Relaxed structures from a DFT study of these cases:
- tricarbonyl(trimethylenemethane)ruthenium adsorbed on a full inhibitor layer of (tert-butyl)(dimethylamino)dimethylsilane (bound by SiMe2(tBu)(NMe2) + H* → SiC6H15* + C2H7N; 2.1 per nm²) on amorphous SiO2 with 4.1 OH per nm²
- the reaction O-H* + Ru(tmm)(CO)3 → O-Ru(CO)3(tmm·H)* (Ru(tmm)(CO)3 = tricarbonyl(trimethylenemethane)ruthenium) at a full inhibitor layer of (tert-butyl)(dimethylamino)dimethylsilane (bound by SiMe2(tBu)(NMe2) + H* → SiC6H15* + C2H7N; 2.1 per nm²) on amorphous SiO2 with 4.1 OH per nm²
- the reaction Ru(tmm)(CO)3 → Ru(tmm)(CO)2* + CO (Ru(tmm)(CO)3 = tricarbonyl(trimethylenemethane)ruthenium) at a full inhibitor layer of (tert-butyl)(dimethylamino)dimethylsilane (bound by SiMe2(tBu)(NMe2) + H* → SiC6H15* + C2H7N; 2.1 per nm²) on amorphous SiO2 with 4.1 OH per nm²
- tricarbonyl(trimethylenemethane)ruthenium adsorbed on a full inhibitor layer of (tert-butyl)(dimethylamino)dimethylsilane (bound by SiMe2(tBu)(NMe2) + H* → SiC6H15* + C2H7N; 2.1 per nm²), less one molecule per cell, on amorphous SiO2 with 4.1 OH per nm²
- the reaction O-H* + Ru(tmm)(CO)3 → O-Ru(CO)3(tmm·H)* (Ru(tmm)(CO)3 = tricarbonyl(trimethylenemethane)ruthenium) at a full inhibitor layer of (tert-butyl)(dimethylamino)dimethylsilane (bound by SiMe2(tBu)(NMe2) + H* → SiC6H15* + C2H7N; 2.1 per nm²), less one molecule per cell, on amorphous SiO2 with 4.1 OH per nm²
- the reaction Ru(tmm)(CO)3 → Ru(tmm)(CO)2* + CO (Ru(tmm)(CO)3 = tricarbonyl(trimethylenemethane)ruthenium) at a full inhibitor layer of (tert-butyl)(dimethylamino)dimethylsilane (bound by SiMe2(tBu)(NMe2) + H* → SiC6H15* + C2H7N; 2.1 per nm²), less one molecule per cell, on amorphous SiO2 with 4.1 OH per nm²

They can include metastable forms and reference structures, such as a clean host or a free molecule. Learned potentials proposed many of the starting structures, and made any amorphous part.

A slab (C25H60O63RuSi32), relaxed in r2SCAN+rVV10 with the first 34 atoms held:
181
Lattice="12.0481 0 0 -0.1842 12.0409 0 0 0 30" pbc="T T F"
H 6.495 8.504 6
H 1.397 2.37 6.221
H 5.891 4.253 6.189
H 11.44 11.547 6.236
O 0.269 11.591 6.618
O 0.771 2.226 6.933
O 8.161 3.645 7.092
H 10.633 4.226 7.212
Si 6.606 3.958 7.436
Si 6.571 8.685 7.449
Si 0.771 0.764 7.654
O 7.192 10.182 7.744
H 2.94 4.14 7.884
Si 9.444 3.98 8.027
O 5.941 2.668 8.148
O 7.549 7.546 8.092
O 5.076 8.57 8.086
O 2.237 0.405 8.21
O 6.488 5.182 8.481
O 9.145 0.083 8.704
O 11.695 0.874 8.784
O 9.067 5.368 8.81
O 3.884 10.753 8.875
O 9.703 2.679 8.951
Si 7.654 6.183 8.968
Si 7.948 10.878 9.001
Si 3.326 0.06 9.346
Si 10.2 1.178 9.301
Si 4.285 9.267 9.312
O 8.806 9.659 9.647
O 2.968 8.441 9.835
O 6.863 11.426 10.101
O 5.329 9.28 10.562
O 2.308 11.819 10.685
Si 3.014 4.299 9.326
O 3.042 5.895 9.453
O 4.473 1.16 9.662
Si 5.358 2.515 9.659
O 4.373 3.738 9.992
O 1.794 3.607 10.14
O 7.277 6.457 10.509
Si 2.862 7.019 10.568
O 6.537 2.64 10.771
O 10.33 1.096 10.907
Si 9.214 9.476 11.21
O 1.414 6.773 11.256
O 11.733 3.275 11.546
O 10.693 10.007 11.508
O 4.14 7.038 11.583
Si 1.3 3.321 11.659
O 9.008 7.957 11.694
Si 7.113 11.467 11.726
O 9.038 3.178 11.758
Si 10.45 2.369 11.918
Si 7.669 7.078 11.933
Si 4.975 8.404 11.919
Si 7.594 2.461 11.982
Si 1.979 0.294 12.123
O 7.884 0.876 12.082
O 8.213 10.369 12.093
O 1.962 1.927 12.202
O 0.293 11.837 12.357
O 6.416 7.966 12.528
O 1.722 4.574 12.631
Si 1.189 6.117 12.729
Si 11.381 10.638 12.83
O 5.937 11.181 12.81
O 3.998 9.259 12.876
O 7.989 5.939 13.019
O 2.711 11.613 13.249
O 11.733 6.12 13.328
O 10.708 1.87 13.421
O 0.201 9.396 13.406
O 7.074 2.873 13.462
O 1.951 7.205 13.68
Si 3.34 10.285 13.944
O 10.318 11.312 13.872
Si 1.145 8.471 14.346
Si 10.236 0.768 14.508
Si 5.916 11.305 14.456
Si 8.364 6.159 14.589
O 9.718 7.046 14.676
O 6.126 0.831 14.814
O 8.691 1.158 14.841
Si 7.277 1.951 14.8
Si 11.238 6.547 14.842
H 6.72 7.646 14.849
H 1.809 2.261 14.949
H 4.485 4.24 14.948
O 2.286 9.474 14.875
O 4.474 10.784 14.952
O 8.72 4.781 15.348
O 7.158 6.936 15.33
O 7.018 10.455 15.255
H 0.509 3.389 15.357
O 0.136 7.762 15.401
H 8.027 4.194 15.714
H 5.373 5.544 15.745
C 1.226 2.682 15.774
O 11.061 0.888 15.866
C 4.761 4.659 15.92
O 11.372 5.326 15.886
H 1.829 11.718 15.899
H 10.543 4.828 15.98
O 7.02 2.9 16.09
H 4.054 1.584 16.24
H 9.718 9.868 16.196
H 4.824 8.645 16.306
H 1.915 3.252 16.401
H 3.838 4.982 16.41
Si 0.374 1.32 16.717
H 8.953 8.353 16.671
C 1.274 11.855 16.827
Si 5.625 3.371 16.945
C 9.04 9.407 16.922
Si 7.419 10.303 16.888
H 0.679 10.955 16.996
H 5.935 7.485 17.051
H 8.758 0.44 17.234
C 4.47 1.935 17.186
C 5.287 8.334 17.246
H 1.295 6.169 17.446
H 7.021 0.616 17.483
H 4.46 10.932 17.506
H 0.865 8.597 17.561
H 2.011 11.928 17.63
C 7.686 11.992 17.633
H 4.928 1.085 17.687
H 3.637 2.271 17.811
H 9.91 2.574 17.753
H 7.154 5.812 17.757
H 11.162 3.822 17.927
H 4.479 7.996 17.904
C 6.04 9.479 17.928
H 9.5 9.486 17.911
H 8.278 4.483 18.053
O 9.887 6.605 18.229
C 11.844 1.815 18.444
C 10.763 2.899 18.357
C 7.389 4.988 18.435
C 1.72 6.232 18.44
C 4.996 10.518 18.362
H 10.492 0.093 18.57
C 6.223 4.018 18.615
C 1.289 8.602 18.556
H 4.739 5.627 18.715
H 7.822 11.884 18.713
H 1.389 3.264 18.823
H 2.231 5.351 18.806
C 10.794 6.816 18.895
H 7.437 8.13 18.946
H 5.435 11.338 18.935
C 2.11 7.505 18.96
H 1.463 9.573 19.004
H 4.253 10.03 19.004
C 11.284 0.572 19.149
H 7.524 2.326 19.082
C 6.724 8.921 19.189
H 1.788 1.614 19.334
C 0.98 2.349 19.259
C 5.058 4.754 19.291
H -0.168 11.867 19.326
H 10.384 3.142 19.358
H 4.19 4.103 19.44
H 7.66 5.43 19.402
C 6.681 2.866 19.517
H 5.88 2.148 19.713
H 7.255 9.696 19.751
Ru 0.312 7.13 19.934
H 5.967 8.493 19.857
H 10.865 0.846 20.124
H 0.659 2.586 20.278
H 5.372 5.109 20.28
C 2.491 7.509 20.339
H 7.01 3.265 20.484
H 3.017 6.65 20.736
H 2.691 8.458 20.822
C 0.1 5.622 21.09
C 11.614 8.443 21.108
O 0.007 4.721 21.79
O 11.186 9.263 21.781

A slab (C25H60O63RuSi32), relaxed in r2SCAN+rVV10 with the first 34 atoms held:
181
Lattice="12.0481 0 0 -0.1842 12.0409 0 0 0 30" pbc="T T F"
H 6.495 8.504 6
H 1.397 2.37 6.221
H 5.891 4.253 6.189
H 11.44 11.547 6.236
O 0.269 11.591 6.618
O 0.771 2.226 6.933
O 8.161 3.645 7.092
H 10.633 4.226 7.212
Si 6.606 3.958 7.436
Si 6.571 8.685 7.449
Si 0.771 0.764 7.654
O 7.192 10.182 7.744
H 2.94 4.14 7.884
Si 9.444 3.98 8.027
O 5.941 2.668 8.148
O 7.549 7.546 8.092
O 5.076 8.57 8.086
O 2.237 0.405 8.21
O 6.488 5.182 8.481
O 9.145 0.083 8.704
O 11.695 0.874 8.784
O 9.067 5.368 8.81
O 3.884 10.753 8.875
O 9.703 2.679 8.951
Si 7.654 6.183 8.968
Si 7.948 10.878 9.001
Si 3.326 0.06 9.346
Si 10.2 1.178 9.301
Si 4.285 9.267 9.312
O 8.806 9.659 9.647
O 2.968 8.441 9.835
O 6.863 11.426 10.101
O 5.329 9.28 10.562
O 2.308 11.819 10.685
Si 3.014 4.301 9.328
O 3.035 5.897 9.463
O 4.473 1.16 9.662
Si 5.361 2.514 9.662
O 4.376 3.74 9.991
O 1.795 3.61 10.144
O 7.267 6.462 10.504
Si 2.859 7.022 10.577
O 6.537 2.634 10.781
O 10.334 1.095 10.907
Si 9.221 9.469 11.205
O 1.417 6.78 11.278
O 11.732 3.277 11.549
O 10.704 9.992 11.492
O 4.139 7.043 11.589
Si 1.3 3.325 11.663
O 9.008 7.95 11.685
Si 7.121 11.461 11.726
O 9.042 3.171 11.768
Si 10.456 2.363 11.923
Si 7.663 7.082 11.925
Si 4.973 8.41 11.922
Si 7.599 2.451 11.989
Si 1.978 0.297 12.121
O 7.895 0.867 12.082
O 8.222 10.362 12.09
O 1.959 1.929 12.201
O 0.293 11.835 12.346
O 6.416 7.975 12.526
O 1.721 4.575 12.638
Si 1.192 6.12 12.751
Si 11.392 10.625 12.814
O 5.951 11.175 12.817
O 3.993 9.266 12.877
O 7.977 5.935 13.005
O 2.711 11.622 13.249
O 10.726 1.855 13.422
O 11.736 6.113 13.355
O 0.223 9.39 13.382
O 7.089 2.847 13.478
O 1.952 7.203 13.71
Si 3.338 10.295 13.944
O 10.318 11.288 13.851
Si 1.147 8.48 14.359
Si 10.27 0.74 14.504
Si 5.936 11.28 14.463
Si 8.352 6.173 14.569
O 9.7 7.071 14.649
O 6.175 0.799 14.849
Si 7.316 1.929 14.817
Si 11.22 6.578 14.85
H 6.716 7.668 14.828
O 8.734 1.145 14.864
H 1.711 2.279 14.902
H 4.514 4.125 14.876
O 2.283 9.492 14.882
O 4.478 10.794 14.945
O 8.719 4.799 15.329
O 7.136 6.944 15.305
O 7.019 10.391 15.253
O 0.113 7.795 15.403
H 0.54 3.46 15.507
H 5.377 5.494 15.59
H 8.04 4.193 15.693
O 11.133 0.815 15.84
C 1.238 2.676 15.805
C 4.782 4.61 15.82
O 11.313 5.384 15.935
H 10.494 4.86 15.962
O 7.064 2.892 16.099
H 1.953 11.731 16.082
H 4.796 8.664 16.173
H 4.119 1.553 16.34
H 3.851 4.946 16.286
H 9.65 9.482 16.266
H 2.022 3.147 16.401
Si 0.39 1.311 16.743
Si 5.666 3.404 16.925
H 8.748 8.111 16.921
Si 7.376 10.202 16.894
H 5.771 7.459 17.023
C 8.924 9.181 17.026
C 1.342 11.896 16.97
H 8.869 0.236 17.242
C 5.158 8.347 17.154
H 0.79 10.974 17.171
C 4.543 1.963 17.258
H 4.465 11.022 17.38
H 7.15 0.564 17.462
H 9.78 2.331 17.586
H 7.182 5.9 17.61
C 7.753 11.871 17.635
H 0.767 6.086 17.686
H 4.275 8.068 17.739
H 2.216 0.018 17.802
H 5.039 1.154 17.79
H 10.851 3.731 17.793
H 3.715 2.305 17.886
C 5.92 9.461 17.879
H 8.324 4.606 18.007
H 9.371 9.358 18.009
C 10.546 2.775 18.227
H 11.497 8.105 18.18
C 7.421 5.123 18.34
C 4.918 10.56 18.258
C 11.753 1.85 18.418
H 2.447 5.894 18.421
C 1.509 6.435 18.394
C 6.259 4.148 18.554
H 4.786 5.763 18.581
H 10.446 12.016 18.634
H 1.082 3.523 18.736
H 7.867 11.768 18.718
C 1.507 7.81 18.785
H 4.105 10.12 18.846
C 0.213 8.408 18.885
H 5.379 11.34 18.869
H 7.192 8.055 18.985
H 7.524 2.438 19.069
C 11.326 0.598 19.199
C 0.779 2.592 19.223
H 10.082 2.996 19.194
C 5.084 4.906 19.191
C 6.51 8.885 19.178
H 4.208 4.266 19.341
H 7.665 5.616 19.286
H 0.129 9.414 19.282
H 1.672 1.979 19.379
C 6.718 3.034 19.505
H -0.042 12.024 19.463
H 5.9 2.36 19.771
C 2.41 8.14 19.847
H 5.701 8.508 19.814
H 7.049 9.64 19.758
H 3.365 7.632 19.898
H 10.829 0.888 20.132
H 0.392 2.854 20.214
H 5.377 5.286 20.176
H 2.378 9.138 20.268
H 7.1 3.474 20.433
O 10.085 5.338 20.355
C 11.088 5.89 20.369
Ru 0.685 6.86 20.445
C 1.702 5.512 21.342
O 2.344 4.703 21.835
C 0.202 7.891 21.98
O -0.064 8.544 22.882

A slab (C25H60O63RuSi32), relaxed in r2SCAN+rVV10 with the first 34 atoms held:
181
Lattice="12.0481 0 0 -0.1842 12.0409 0 0 0 30" pbc="T T F"
H 6.495 8.504 6
H 1.397 2.37 6.221
H 5.891 4.253 6.189
H 11.44 11.547 6.236
O 0.269 11.591 6.618
O 0.771 2.226 6.933
O 8.161 3.645 7.092
H 10.633 4.226 7.212
Si 6.606 3.958 7.436
Si 6.571 8.685 7.449
Si 0.771 0.764 7.654
O 7.192 10.182 7.744
H 2.94 4.14 7.884
Si 9.444 3.98 8.027
O 5.941 2.668 8.148
O 7.549 7.546 8.092
O 5.076 8.57 8.086
O 2.237 0.405 8.21
O 6.488 5.182 8.481
O 9.145 0.083 8.704
O 11.695 0.874 8.784
O 9.067 5.368 8.81
O 3.884 10.753 8.875
O 9.703 2.679 8.951
Si 7.654 6.183 8.968
Si 7.948 10.878 9.001
Si 3.326 0.06 9.346
Si 10.2 1.178 9.301
Si 4.285 9.267 9.312
O 8.806 9.659 9.647
O 2.968 8.441 9.835
O 6.863 11.426 10.101
O 5.329 9.28 10.562
O 2.308 11.819 10.685
Si 3.014 4.3 9.326
O 3.04 5.896 9.454
O 4.473 1.16 9.662
Si 5.358 2.515 9.659
O 4.373 3.739 9.991
O 1.794 3.608 10.14
O 7.276 6.458 10.507
Si 2.861 7.019 10.569
O 6.538 2.64 10.771
O 10.331 1.097 10.907
Si 9.216 9.476 11.209
O 1.414 6.772 11.26
O 11.733 3.275 11.545
O 10.694 10.009 11.508
O 4.14 7.039 11.584
Si 1.301 3.321 11.659
O 9.01 7.957 11.691
Si 7.114 11.468 11.726
O 9.038 3.178 11.76
Si 10.451 2.369 11.918
Si 7.67 7.078 11.931
Si 4.976 8.405 11.919
Si 7.595 2.461 11.982
Si 1.981 0.294 12.123
O 7.885 0.876 12.08
O 8.213 10.368 12.093
O 1.963 1.927 12.2
O 0.295 11.839 12.357
O 6.418 7.967 12.525
O 1.722 4.574 12.632
Si 1.19 6.117 12.733
Si 11.383 10.639 12.83
O 5.94 11.183 12.813
O 3.999 9.26 12.877
O 7.991 5.936 13.013
O 2.714 11.613 13.248
O 11.736 6.116 13.338
O 10.712 1.871 13.421
O 0.205 9.397 13.402
O 7.073 2.871 13.462
O 1.951 7.205 13.684
Si 3.343 10.286 13.945
O 10.322 11.313 13.875
Si 1.146 8.473 14.347
Si 10.24 0.77 14.509
Si 5.921 11.302 14.459
Si 8.359 6.166 14.582
O 9.713 7.055 14.666
O 6.132 0.828 14.821
O 8.694 1.158 14.838
Si 7.28 1.95 14.801
Si 11.232 6.556 14.846
H 6.715 7.656 14.826
H 1.672 2.289 14.858
O 2.287 9.476 14.876
H 4.487 4.242 14.956
O 4.477 10.784 14.953
O 7.147 6.944 15.311
O 7.023 10.447 15.254
O 8.715 4.794 15.351
O 0.133 7.77 15.402
H 0.531 3.484 15.493
H 8.024 4.2 15.713
C 1.223 2.69 15.772
H 5.37 5.546 15.761
O 11.061 0.893 15.869
C 4.762 4.657 15.931
O 11.351 5.346 15.904
H 1.824 11.737 15.873
H 10.519 4.851 15.991
O 7.026 2.903 16.089
H 9.702 9.75 16.142
H 4.053 1.588 16.248
H 4.841 8.644 16.302
H 2.028 3.146 16.352
H 3.837 4.973 16.423
Si 0.377 1.327 16.714
H 8.916 8.29 16.741
C 1.284 11.868 16.811
Si 5.633 3.369 16.95
C 9.037 9.356 16.916
Si 7.433 10.285 16.885
H 0.698 10.964 16.988
H 5.942 7.482 17.056
H 8.819 0.394 17.231
C 4.494 1.92 17.188
C 5.297 8.334 17.246
H 7.085 0.614 17.47
H 1.293 6.184 17.465
H 4.476 10.934 17.505
H 0.833 8.606 17.58
H 2.034 11.946 17.601
C 7.733 11.969 17.627
H 4.982 1.065 17.651
H 9.905 2.549 17.766
H 7.169 5.808 17.773
H 3.68 2.228 17.851
H 11.135 3.818 17.927
H 4.483 8 17.899
C 6.051 9.476 17.929
H 9.529 9.488 17.884
H 8.288 4.473 18.062
C 11.858 1.826 18.443
C 10.757 2.889 18.363
C 7.401 4.979 18.446
C 1.754 6.259 18.442
O 9.919 6.59 18.361
C 5.013 10.521 18.362
H 10.535 0.084 18.61
C 6.23 4.011 18.62
C 1.294 8.624 18.558
H 4.752 5.624 18.723
H 7.861 11.862 18.708
H 1.381 3.308 18.782
H 2.29 5.387 18.794
C 2.145 7.541 18.938
H 7.443 8.122 18.949
H 5.458 11.342 18.93
C 10.842 6.809 19
H 1.47 9.6 18.994
H 4.27 10.04 19.008
H 7.522 2.309 19.082
C 11.33 0.58 19.17
C 0.995 2.391 19.236
C 6.732 8.915 19.191
H 1.817 1.672 19.311
C 5.068 4.75 19.297
H -0.108 11.89 19.34
H 10.382 3.127 19.366
H 4.198 4.102 19.447
H 7.672 5.413 19.416
C 6.683 2.854 19.519
H 5.877 2.141 19.713
H 7.262 9.686 19.758
H 5.971 8.487 19.855
Ru 0.392 7.15 19.983
H 10.924 0.858 20.149
H 0.684 2.635 20.256
H 5.384 5.102 20.286
C 2.574 7.56 20.304
H 7.014 3.248 20.487
H 3.128 6.711 20.686
H 2.779 8.514 20.773
C 0.252 5.653 21.165
C 11.725 8.458 21.18
O 0.199 4.763 21.883
O 11.317 9.282 21.862

A slab (C18H54O60Si32), relaxed in r2SCAN+rVV10 with the first 34 atoms held:
164
Lattice="12.0481 0 0 -0.1842 12.0409 0 0 0 27.5" pbc="T T F"
H 6.495 8.504 6
H 1.397 2.37 6.221
H 5.891 4.253 6.189
H 11.44 11.547 6.235
O 0.269 11.591 6.618
O 0.771 2.226 6.933
O 8.161 3.645 7.092
H 10.633 4.226 7.212
Si 6.606 3.958 7.436
Si 6.571 8.685 7.449
Si 0.771 0.764 7.654
O 7.192 10.182 7.743
H 2.94 4.14 7.884
Si 9.444 3.98 8.027
O 5.941 2.668 8.148
O 7.549 7.546 8.092
O 5.076 8.57 8.086
O 2.237 0.405 8.21
O 6.488 5.182 8.481
O 9.145 0.083 8.704
O 11.695 0.874 8.784
O 9.067 5.368 8.81
O 3.884 10.753 8.875
O 9.703 2.679 8.951
Si 7.654 6.183 8.968
Si 7.948 10.878 9
Si 3.326 0.06 9.347
Si 10.2 1.178 9.301
Si 4.285 9.267 9.312
O 8.806 9.659 9.647
O 2.968 8.441 9.835
O 6.863 11.426 10.101
O 5.329 9.28 10.562
O 2.308 11.819 10.685
Si 3.014 4.301 9.327
O 3.046 5.897 9.456
O 4.474 1.158 9.663
Si 5.36 2.514 9.661
O 4.372 3.736 9.993
O 1.792 3.617 10.144
O 7.269 6.463 10.504
Si 2.863 7.02 10.571
O 6.536 2.636 10.778
O 10.33 1.094 10.907
Si 9.219 9.473 11.206
O 1.418 6.775 11.263
O 10.7 10 11.495
O 11.73 3.273 11.552
O 4.14 7.041 11.588
Si 1.298 3.326 11.663
O 9.009 7.954 11.689
Si 7.117 11.461 11.727
O 9.039 3.171 11.771
Si 10.452 2.362 11.925
Si 7.665 7.082 11.926
Si 4.973 8.409 11.921
Si 7.595 2.452 11.988
Si 1.978 0.299 12.12
O 7.888 0.868 12.084
O 8.22 10.364 12.092
O 1.962 1.931 12.198
O 0.292 11.84 12.35
O 6.415 7.971 12.529
O 1.715 4.577 12.639
Si 1.188 6.123 12.738
Si 11.39 10.63 12.817
O 5.949 11.172 12.82
O 3.995 9.265 12.877
O 7.982 5.935 13.005
O 2.709 11.622 13.248
O 11.73 6.131 13.332
O 10.718 1.856 13.425
O 0.218 9.392 13.383
O 7.081 2.85 13.475
O 1.952 7.205 13.695
Si 3.334 10.293 13.942
O 10.323 11.291 13.862
Si 1.143 8.476 14.352
Si 10.257 0.743 14.508
Si 5.926 11.282 14.466
Si 8.354 6.167 14.572
O 9.704 7.059 14.663
O 6.156 0.804 14.844
Si 7.303 1.927 14.811
Si 11.228 6.567 14.843
H 6.682 7.618 14.785
O 8.715 1.135 14.853
H 1.73 2.17 14.872
H 4.516 4.133 14.906
O 2.28 9.488 14.878
O 4.47 10.79 14.95
O 8.717 4.791 15.33
O 7.132 6.939 15.3
O 7.007 10.402 15.265
H 0.582 3.406 15.411
O 0.121 7.783 15.399
H 5.366 5.5 15.637
H 8.036 4.184 15.686
C 1.259 2.621 15.751
O 11.093 0.837 15.861
C 4.78 4.608 15.856
H 10.523 4.823 15.916
O 11.343 5.344 15.888
O 7.063 2.885 16.099
H 1.845 11.636 16.108
H 9.613 9.472 16.212
H 2.05 3.1 16.33
H 3.847 4.927 16.329
H 4.719 8.677 16.26
H 4.145 1.528 16.357
Si 0.371 1.318 16.74
Si 5.675 3.392 16.941
H 8.738 8.112 16.914
Si 7.371 10.203 16.903
H 5.773 7.474 17.015
C 8.919 9.182 17.005
C 1.273 11.872 17.005
H 8.861 0.242 17.245
C 5.149 8.344 17.206
C 4.553 1.951 17.276
H 0.688 10.988 17.268
H 4.448 11.008 17.444
H 7.143 0.563 17.475
H 9.794 2.447 17.643
C 7.749 11.873 17.644
H 10.921 3.817 17.733
H 7.165 5.915 17.661
H 2.18 0.004 17.807
H 5.045 1.15 17.825
H 4.315 8.027 17.843
H 3.714 2.298 17.886
C 5.925 9.46 17.911
H 8.33 4.621 17.97
H 9.41 9.363 17.965
C 10.603 2.896 18.225
C 4.925 10.551 18.313
C 11.782 1.935 18.41
C 7.435 5.115 18.353
H 1.18 3.564 18.621
C 6.289 4.121 18.571
H 4.76 5.69 18.638
H 10.582 0.128 18.731
H 7.871 11.771 18.726
H 4.13 10.106 18.923
H 5.393 11.336 18.911
H 7.606 2.44 19.049
H 7.234 8.063 18.986
C 11.332 0.731 19.249
C 0.859 2.666 19.155
H 10.191 3.177 19.202
C 5.112 4.848 19.239
C 6.545 8.883 19.196
H 1.733 2.024 19.305
H 7.704 5.58 19.309
H 4.264 4.182 19.421
H 0.122 0.078 19.5
C 6.781 3.001 19.496
H 5.986 2.294 19.746
H 5.749 8.491 19.841
H 7.085 9.641 19.771
H 0.513 2.978 20.147
H 10.886 1.076 20.189
H 5.427 5.247 20.21
H 7.146 3.431 20.436

A slab (C18H54O60Si32), relaxed in r2SCAN+rVV10 with the first 34 atoms held:
164
Lattice="12.0481 0 0 -0.1842 12.0409 0 0 0 27.5" pbc="T T F"
H 6.495 8.504 6
H 1.397 2.37 6.221
H 5.891 4.253 6.189
H 11.44 11.547 6.235
O 0.269 11.591 6.618
O 0.771 2.226 6.933
O 8.161 3.645 7.092
H 10.633 4.226 7.212
Si 6.606 3.958 7.436
Si 6.571 8.685 7.449
Si 0.771 0.764 7.654
O 7.192 10.182 7.743
H 2.94 4.14 7.884
Si 9.444 3.98 8.027
O 5.941 2.668 8.148
O 7.549 7.546 8.092
O 5.076 8.57 8.086
O 2.237 0.405 8.21
O 6.488 5.182 8.481
O 9.145 0.083 8.704
O 11.695 0.874 8.784
O 9.067 5.368 8.81
O 3.884 10.753 8.875
O 9.703 2.679 8.951
Si 7.654 6.183 8.968
Si 7.948 10.878 9
Si 3.326 0.06 9.347
Si 10.2 1.178 9.301
Si 4.285 9.267 9.312
O 8.806 9.659 9.647
O 2.968 8.441 9.835
O 6.863 11.426 10.101
O 5.329 9.28 10.562
O 2.308 11.819 10.685
Si 3.01 4.301 9.327
O 3.05 5.897 9.448
O 4.472 1.158 9.66
Si 5.355 2.513 9.657
O 4.364 3.731 9.993
O 1.783 3.632 10.153
O 7.301 6.474 10.509
Si 2.877 7.019 10.562
O 6.531 2.632 10.769
O 10.333 1.093 10.907
O 1.424 6.781 11.247
Si 9.206 9.476 11.212
O 10.687 10.021 11.486
O 11.723 3.272 11.571
O 4.145 7.035 11.584
O 9.028 3.164 11.741
Si 1.29 3.326 11.667
O 9.023 7.964 11.727
Si 7.108 11.473 11.72
Si 10.438 2.36 11.928
Si 4.994 8.396 11.924
Si 7.584 2.459 11.983
Si 7.688 7.068 11.953
Si 1.979 0.299 12.12
O 7.884 0.876 12.093
O 8.2 10.369 12.091
O 1.964 1.934 12.2
O 0.288 11.852 12.355
O 6.426 7.941 12.525
O 1.696 4.584 12.651
Si 1.18 6.136 12.711
Si 11.371 10.65 12.806
O 5.906 11.205 12.776
O 4 9.251 12.874
O 8.042 5.882 12.969
O 2.709 11.615 13.248
O 11.71 6.162 13.287
O 10.71 1.828 13.42
O 0.203 9.413 13.376
O 7.045 2.89 13.452
O 1.923 7.206 13.7
Si 3.35 10.287 13.934
O 10.29 11.292 13.851
Si 1.125 8.498 14.338
Si 8.608 5.572 14.448
Si 5.919 11.335 14.42
Si 10.194 0.739 14.498
O 9.344 4.118 14.479
O 6.117 0.857 14.787
Si 7.265 1.992 14.807
Si 11.293 6.51 14.84
O 8.666 1.167 14.853
O 9.705 6.716 14.857
O 2.277 9.491 14.868
O 4.488 10.792 14.937
H 1.932 1.882 15.019
H 0.608 3.03 15.066
H 4.247 4.074 15.138
H 10.108 4.055 15.067
O 7.071 10.507 15.16
O 0.077 7.808 15.377
O 7.411 5.618 15.521
C 1.273 2.433 15.695
O 11.606 5.234 15.811
O 11.013 0.811 15.869
H 7.217 4.726 15.851
H 5.047 8.521 15.942
H 0.47 4.97 15.96
H 5.031 5.405 15.989
H 9.803 9.778 15.976
O 6.939 2.902 16.114
C 4.524 4.45 16.128
H 1.583 11.383 16.225
H 4.077 1.32 16.285
H 1.912 3.098 16.278
H 6.386 7.455 16.38
H 9.016 8.267 16.42
H 3.599 4.64 16.68
C 9.13 9.313 16.701
Si 7.512 10.214 16.749
Si 0.288 1.247 16.757
C 5.611 8.109 16.781
Si 5.543 3.176 17.035
C 1.091 11.757 17.124
C 4.49 1.655 17.236
H 8.829 0.307 17.293
H 4.92 7.487 17.365
H 4.496 10.576 17.359
H 7.088 0.47 17.498
H 10.775 3.788 17.476
H 0.451 10.958 17.507
H 9.682 2.407 17.626
C 7.747 11.835 17.637
H 5.007 0.811 17.69
C 6.184 9.215 17.67
H 9.614 9.349 17.681
H 3.654 1.917 17.892
H 1.874 11.943 17.863
H 6.799 5.751 18.042
C 10.508 2.938 18.106
H 8.074 4.532 18.108
C 5.036 10.095 18.176
C 11.703 2.015 18.369
H 1.083 3.678 18.454
C 7.17 4.892 18.603
H 7.67 7.893 18.599
C 6.114 3.791 18.731
H 4.314 9.476 18.723
H 7.848 11.66 18.712
H 10.516 0.237 18.853
C 6.872 8.578 18.888
H 5.388 10.868 18.866
C 0.774 2.813 19.048
H 4.484 5.237 18.952
H 7.584 2.21 19.075
H 10.134 3.342 19.055
H 1.66 2.198 19.235
C 11.262 0.887 19.314
C 4.893 4.363 19.466
H 6.139 8.004 19.468
H 0.057 0.265 19.623
C 6.701 2.638 19.554
H 4.091 3.628 19.579
H 7.457 5.248 19.6
H 7.298 9.331 19.558
H 5.979 1.833 19.713
H 0.433 3.191 20.019
H 10.813 1.314 20.218
H 7.007 3.008 20.539
H 5.185 4.683 20.473
